Relaxed structures from a DFT study of NH3 adsorbed on Si-terminated C49-TiSi2(021) (axes a < c < b)

They can include metastable forms and reference structures, such as a clean host or a free molecule. Learned potentials proposed many of the starting structures, and made any amorphous part.

A slab (H3NSi60Ti30), relaxed in rev-vdW-DF2 with the first 50 atoms held:
94
Lattice="11.7086 0 0 -1.6479 11.592 0 0 0 25" pbc="T T F"
Si 1.822 2.099 6
Si 10.859 4.418 6
Si 8.188 6.736 6
Si 5.517 9.055 6
Si 2.845 11.373 6
Si 8.806 2.053 6.371
Si 6.135 4.371 6.371
Si 3.464 6.689 6.371
Si 0.793 9.008 6.371
Si 9.83 11.326 6.371
Ti 7.108 0.096 7.026
Ti 4.437 2.414 7.026
Ti 1.766 4.732 7.026
Ti -0.906 7.051 7.026
Ti 8.132 9.369 7.026
Ti 11.299 2.226 7.299
Ti 8.627 4.544 7.299
Ti 5.956 6.863 7.299
Ti 3.285 9.181 7.299
Ti 0.614 11.499 7.299
Si 9.6 0.269 7.954
Si 6.929 2.587 7.954
Si 4.258 4.906 7.954
Si 1.586 7.224 7.954
Si -1.085 9.543 7.954
Si 4.876 0.222 8.325
Si 2.205 2.541 8.325
Si -0.466 4.859 8.325
Si 8.571 7.177 8.325
Si 5.9 9.496 8.325
Si 0.732 0.844 9.162
Si 9.77 3.162 9.162
Si 7.098 5.481 9.162
Si 4.427 7.799 9.162
Si 1.756 10.117 9.162
Si 7.717 0.797 9.533
Si 5.045 3.115 9.533
Si 2.374 5.434 9.533
Si -0.297 7.752 9.533
Si 8.74 10.07 9.533
Ti 3.347 1.158 10.188
Ti 0.676 3.477 10.188
Ti 9.713 5.795 10.188
Ti 7.042 8.114 10.188
Ti 4.371 10.432 10.188
Ti 10.209 0.97 10.46
Ti 7.538 3.289 10.46
Ti 4.866 5.607 10.46
Ti 2.195 7.926 10.46
Ti -0.476 10.244 10.46
Si 5.841 1.348 11.128
Si 3.174 3.652 11.135
Si 0.498 5.975 11.135
Si 9.55 8.291 11.128
Si 6.865 10.607 11.123
Si 1.154 1.329 11.514
Si 10.191 3.648 11.514
Si 7.513 5.942 11.505
Si 4.807 8.237 11.481
Si 2.154 10.592 11.505
Si 8.716 1.96 12.312
Si 6.042 4.247 12.324
Si 3.357 6.567 12.337
Si 0.683 8.898 12.324
Si 9.751 11.224 12.312
Si 3.924 1.821 12.821
Si 1.26 4.15 12.804
Si 10.288 6.46 12.822
Si 7.67 8.771 12.817
Si 4.933 11.146 12.818
Ti 11.262 2.183 13.338
Ti 8.582 4.484 13.341
Ti 5.917 6.781 13.313
Ti 3.21 9.131 13.314
Ti 0.56 11.446 13.342
Ti 7.507 11.348 13.502
Ti 6.464 2.04 13.617
Ti 3.792 4.364 13.61
Ti 1.115 6.687 13.61
Ti 10.147 9.006 13.617
Si 5.703 9.268 14.124
Si 4.774 0.115 14.377
Si 2.12 2.457 14.363
Si -0.537 4.763 14.363
Si 8.478 7.061 14.376
Si 8.903 2.129 14.63
Si 6.221 4.465 14.641
Si 0.873 9.106 14.641
Si 9.891 11.432 14.63
Si 3.559 6.798 14.655
N 6.028 9.634 16.038
H 7.031 9.521 16.257
H 5.742 10.598 16.27
H 5.487 8.978 16.619

A slab (H3NSi60Ti30), relaxed in rev-vdW-DF2 with the first 50 atoms held:
94
Lattice="11.7086 0 0 -1.6479 11.592 0 0 0 25" pbc="T T F"
Si 1.822 2.099 6
Si 10.859 4.418 6
Si 8.188 6.736 6
Si 5.517 9.055 6
Si 2.845 11.373 6
Si 8.806 2.053 6.371
Si 6.135 4.371 6.371
Si 3.464 6.689 6.371
Si 0.793 9.008 6.371
Si 9.83 11.326 6.371
Ti 7.108 0.096 7.026
Ti 4.437 2.414 7.026
Ti 1.766 4.732 7.026
Ti -0.906 7.051 7.026
Ti 8.132 9.369 7.026
Ti 11.299 2.226 7.299
Ti 8.627 4.544 7.299
Ti 5.956 6.863 7.299
Ti 3.285 9.181 7.299
Ti 0.614 11.499 7.299
Si 9.6 0.269 7.954
Si 6.929 2.587 7.954
Si 4.258 4.906 7.954
Si 1.586 7.224 7.954
Si -1.085 9.543 7.954
Si 4.876 0.222 8.325
Si 2.205 2.541 8.325
Si -0.466 4.859 8.325
Si 8.571 7.177 8.325
Si 5.9 9.496 8.325
Si 0.732 0.844 9.162
Si 9.77 3.162 9.162
Si 7.098 5.481 9.162
Si 4.427 7.799 9.162
Si 1.756 10.117 9.162
Si 7.717 0.797 9.533
Si 5.045 3.115 9.533
Si 2.374 5.434 9.533
Si -0.297 7.752 9.533
Si 8.74 10.07 9.533
Ti 3.347 1.158 10.188
Ti 0.676 3.477 10.188
Ti 9.713 5.795 10.188
Ti 7.042 8.114 10.188
Ti 4.371 10.432 10.188
Ti 10.209 0.97 10.46
Ti 7.538 3.289 10.46
Ti 4.866 5.607 10.46
Ti 2.195 7.926 10.46
Ti -0.476 10.244 10.46
Si 3.174 3.656 11.135
Si 0.499 5.973 11.134
Si 9.539 8.29 11.134
Si 6.867 10.613 11.135
Si 5.848 1.341 11.172
Si 1.149 1.322 11.5
Si 10.171 3.632 11.509
Si 7.507 5.944 11.509
Si 4.842 8.279 11.5
Si 2.163 10.586 11.509
Si 8.683 1.941 12.337
Si 6.042 4.233 12.337
Si 3.371 6.582 12.319
Si 0.691 8.89 12.318
Si 9.737 11.219 12.319
Si 3.923 1.837 12.833
Si 1.258 4.147 12.811
Si 10.288 6.458 12.813
Si 7.624 8.784 12.811
Si 4.962 11.098 12.833
Ti 11.273 2.17 13.309
Ti 8.577 4.486 13.347
Ti 5.904 6.83 13.308
Ti 3.238 9.105 13.315
Ti 0.545 11.442 13.315
Ti 3.792 4.38 13.615
Ti 1.118 6.682 13.611
Ti 10.153 9.003 13.611
Ti 7.497 11.326 13.615
Ti 6.45 2.036 13.806
Si 3.03 11.585 14.248
Si 2.116 2.458 14.374
Si -0.546 4.759 14.366
Si 8.484 7.084 14.366
Si 5.83 9.396 14.374
Si 8.985 2.171 14.631
Si 6.227 4.565 14.63
Si 3.547 6.789 14.635
Si 0.868 9.095 14.633
Si 9.917 11.423 14.635
N 6.242 1.798 16.102
H 6.514 0.85 16.386
H 5.264 1.935 16.383
H 6.819 2.464 16.628

A slab (H3NSi60Ti30), relaxed in rev-vdW-DF2 with the first 50 atoms held:
94
Lattice="11.7086 0 0 -1.6479 11.592 0 0 0 25" pbc="T T F"
Si 1.822 2.099 6
Si 10.859 4.418 6
Si 8.188 6.736 6
Si 5.517 9.055 6
Si 2.845 11.373 6
Si 8.806 2.053 6.371
Si 6.135 4.371 6.371
Si 3.464 6.689 6.371
Si 0.793 9.008 6.371
Si 9.83 11.326 6.371
Ti 7.108 0.096 7.026
Ti 4.437 2.414 7.026
Ti 1.766 4.732 7.026
Ti -0.906 7.051 7.026
Ti 8.132 9.369 7.026
Ti 11.299 2.226 7.299
Ti 8.627 4.544 7.299
Ti 5.956 6.863 7.299
Ti 3.285 9.181 7.299
Ti 0.614 11.499 7.299
Si 9.6 0.269 7.954
Si 6.929 2.587 7.954
Si 4.258 4.906 7.954
Si 1.586 7.224 7.954
Si -1.085 9.543 7.954
Si 4.876 0.222 8.325
Si 2.205 2.541 8.325
Si -0.466 4.859 8.325
Si 8.571 7.177 8.325
Si 5.9 9.496 8.325
Si 0.732 0.844 9.162
Si 9.77 3.162 9.162
Si 7.098 5.481 9.162
Si 4.427 7.799 9.162
Si 1.756 10.117 9.162
Si 7.717 0.797 9.533
Si 5.045 3.115 9.533
Si 2.374 5.434 9.533
Si -0.297 7.752 9.533
Si 8.74 10.07 9.533
Ti 3.347 1.158 10.188
Ti 0.676 3.477 10.188
Ti 9.713 5.795 10.188
Ti 7.042 8.114 10.188
Ti 4.371 10.432 10.188
Ti 10.209 0.97 10.46
Ti 7.538 3.289 10.46
Ti 4.866 5.607 10.46
Ti 2.195 7.926 10.46
Ti -0.476 10.244 10.46
Si 5.846 1.338 11.135
Si 3.17 3.655 11.135
Si 0.502 5.972 11.135
Si 9.539 8.294 11.135
Si 6.871 10.615 11.172
Si 1.134 1.314 11.509
Si 10.179 3.626 11.509
Si 7.513 5.96 11.5
Si 4.834 8.268 11.509
Si 2.172 10.595 11.5
Si 8.714 1.915 12.337
Si 6.042 4.264 12.319
Si 3.362 6.572 12.318
Si 0.7 8.9 12.319
Si 9.707 11.215 12.337
Si 3.929 1.829 12.811
Si 1.251 4.14 12.814
Si 10.296 6.466 12.811
Si 7.633 8.78 12.832
Si 4.946 11.111 12.833
Ti 11.248 2.168 13.347
Ti 8.576 4.511 13.308
Ti 5.91 6.787 13.314
Ti 3.216 9.124 13.314
Ti 0.588 11.444 13.308
Ti 6.464 2.062 13.615
Ti 3.791 4.364 13.612
Ti 1.116 6.685 13.612
Ti 10.169 9.008 13.615
Ti 7.474 11.31 13.805
Si 5.701 9.267 14.248
Si 4.788 0.14 14.374
Si 2.125 2.44 14.367
Si -0.554 4.766 14.367
Si 8.502 7.079 14.374
Si 8.899 2.246 14.63
Si 6.22 4.471 14.635
Si 3.54 6.777 14.632
Si 0.88 9.105 14.635
Si 10.009 11.445 14.63
N 7.269 11.071 16.101
H 7.542 10.122 16.38
H 6.293 11.206 16.387
H 9.497 0.142 16.629

A slab (H3NSi60Ti30), relaxed in rev-vdW-DF2 with the first 50 atoms held:
94
Lattice="11.7086 0 0 -1.6479 11.592 0 0 0 25" pbc="T T F"
Si 1.822 2.099 6
Si 10.859 4.418 6
Si 8.188 6.736 6
Si 5.517 9.055 6
Si 2.845 11.373 6
Si 8.806 2.053 6.371
Si 6.135 4.371 6.371
Si 3.464 6.689 6.371
Si 0.793 9.008 6.371
Si 9.83 11.326 6.371
Ti 7.108 0.096 7.026
Ti 4.437 2.414 7.026
Ti 1.766 4.732 7.026
Ti -0.906 7.051 7.026
Ti 8.132 9.369 7.026
Ti 11.299 2.226 7.299
Ti 8.627 4.544 7.299
Ti 5.956 6.863 7.299
Ti 3.285 9.181 7.299
Ti 0.614 11.499 7.299
Si 9.6 0.269 7.954
Si 6.929 2.587 7.954
Si 4.258 4.906 7.954
Si 1.586 7.224 7.954
Si -1.085 9.543 7.954
Si 4.876 0.222 8.325
Si 2.205 2.541 8.325
Si -0.466 4.859 8.325
Si 8.571 7.177 8.325
Si 5.9 9.496 8.325
Si 0.732 0.844 9.162
Si 9.77 3.162 9.162
Si 7.098 5.481 9.162
Si 4.427 7.799 9.162
Si 1.756 10.117 9.162
Si 7.717 0.797 9.533
Si 5.045 3.115 9.533
Si 2.374 5.434 9.533
Si -0.297 7.752 9.533
Si 8.74 10.07 9.533
Ti 3.347 1.158 10.188
Ti 0.676 3.477 10.188
Ti 9.713 5.795 10.188
Ti 7.042 8.114 10.188
Ti 4.371 10.432 10.188
Ti 10.209 0.97 10.46
Ti 7.538 3.289 10.46
Ti 4.866 5.607 10.46
Ti 2.195 7.926 10.46
Ti -0.476 10.244 10.46
Si 5.843 1.337 11.137
Si 3.174 3.657 11.136
Si 0.503 5.976 11.136
Si 9.538 8.292 11.137
Si 6.867 10.61 11.139
Si 1.148 1.322 11.515
Si 10.184 3.641 11.515
Si 7.513 5.958 11.516
Si 4.838 8.273 11.513
Si 2.17 10.595 11.516
Si 8.713 1.945 12.327
Si 6.041 4.264 12.331
Si 3.36 6.57 12.29
Si 0.7 8.899 12.331
Si 9.736 11.219 12.327
Si 3.925 1.826 12.822
Si 1.252 4.141 12.812
Si 10.293 6.462 12.822
Si 7.617 8.775 12.816
Si 4.944 11.094 12.816
Ti 11.251 2.171 13.333
Ti 8.582 4.489 13.34
Ti 5.902 6.807 13.323
Ti 3.237 9.119 13.324
Ti 0.565 11.447 13.34
Ti 6.459 2.047 13.613
Ti 3.78 4.395 13.612
Ti 1.148 6.679 13.612
Ti 10.155 9.001 13.613
Ti 7.481 11.318 13.614
Si 4.787 0.12 14.366
Si 2.128 2.455 14.368
Si -0.54 4.771 14.368
Si 8.483 7.075 14.365
Si 5.805 9.387 14.36
Si 8.89 2.142 14.642
Si 6.215 4.471 14.647
Si 0.88 9.101 14.647
Si 9.907 11.421 14.642
Si 3.531 6.766 14.681
N 3.94 7.225 16.641
H 4.577 8.034 16.657
H 4.395 6.433 17.11
H 3.08 7.466 17.147

A slab (H3NSi60Ti30), relaxed in rev-vdW-DF2 with the first 50 atoms held:
94
Lattice="11.7086 0 0 -1.6479 11.592 0 0 0 25" pbc="T T F"
Si 1.822 2.099 6
Si 10.859 4.418 6
Si 8.188 6.736 6
Si 5.517 9.055 6
Si 2.845 11.373 6
Si 8.806 2.053 6.371
Si 6.135 4.371 6.371
Si 3.464 6.689 6.371
Si 0.793 9.008 6.371
Si 9.83 11.326 6.371
Ti 7.108 0.096 7.026
Ti 4.437 2.414 7.026
Ti 1.766 4.732 7.026
Ti -0.906 7.051 7.026
Ti 8.132 9.369 7.026
Ti 11.299 2.226 7.299
Ti 8.627 4.544 7.299
Ti 5.956 6.863 7.299
Ti 3.285 9.181 7.299
Ti 0.614 11.499 7.299
Si 9.6 0.269 7.954
Si 6.929 2.587 7.954
Si 4.258 4.906 7.954
Si 1.586 7.224 7.954
Si -1.085 9.543 7.954
Si 4.876 0.222 8.325
Si 2.205 2.541 8.325
Si -0.466 4.859 8.325
Si 8.571 7.177 8.325
Si 5.9 9.496 8.325
Si 0.732 0.844 9.162
Si 9.77 3.162 9.162
Si 7.098 5.481 9.162
Si 4.427 7.799 9.162
Si 1.756 10.117 9.162
Si 7.717 0.797 9.533
Si 5.045 3.115 9.533
Si 2.374 5.434 9.533
Si -0.297 7.752 9.533
Si 8.74 10.07 9.533
Ti 3.347 1.158 10.188
Ti 0.676 3.477 10.188
Ti 9.713 5.795 10.188
Ti 7.042 8.114 10.188
Ti 4.371 10.432 10.188
Ti 10.209 0.97 10.46
Ti 7.538 3.289 10.46
Ti 4.866 5.607 10.46
Ti 2.195 7.926 10.46
Ti -0.476 10.244 10.46
Si 5.843 1.337 11.137
Si 3.174 3.657 11.136
Si 0.503 5.976 11.136
Si 9.539 8.292 11.137
Si 6.867 10.61 11.139
Si 1.148 1.322 11.515
Si 10.184 3.641 11.515
Si 7.513 5.958 11.516
Si 4.838 8.273 11.513
Si 2.17 10.595 11.516
Si 8.714 1.945 12.327
Si 6.041 4.264 12.331
Si 3.36 6.57 12.29
Si 0.7 8.899 12.331
Si 9.736 11.219 12.327
Si 3.926 1.826 12.822
Si 1.252 4.141 12.813
Si 10.293 6.462 12.822
Si 7.617 8.775 12.816
Si 4.944 11.095 12.816
Ti 11.251 2.171 13.333
Ti 8.582 4.489 13.34
Ti 5.902 6.807 13.323
Ti 3.237 9.12 13.324
Ti 0.565 11.447 13.34
Ti 6.459 2.048 13.613
Ti 3.78 4.395 13.612
Ti 1.148 6.679 13.613
Ti 10.155 9.001 13.613
Ti 7.481 11.319 13.614
Si 4.787 0.12 14.365
Si 2.128 2.455 14.368
Si -0.54 4.771 14.368
Si 8.483 7.075 14.365
Si 5.805 9.387 14.36
Si 8.89 2.143 14.642
Si 6.216 4.471 14.647
Si 0.881 9.101 14.647
Si 9.907 11.421 14.642
Si 3.532 6.766 14.682
N 3.946 7.229 16.639
H 4.57 8.05 16.652
H 4.42 6.445 17.102
H 3.087 7.454 17.154
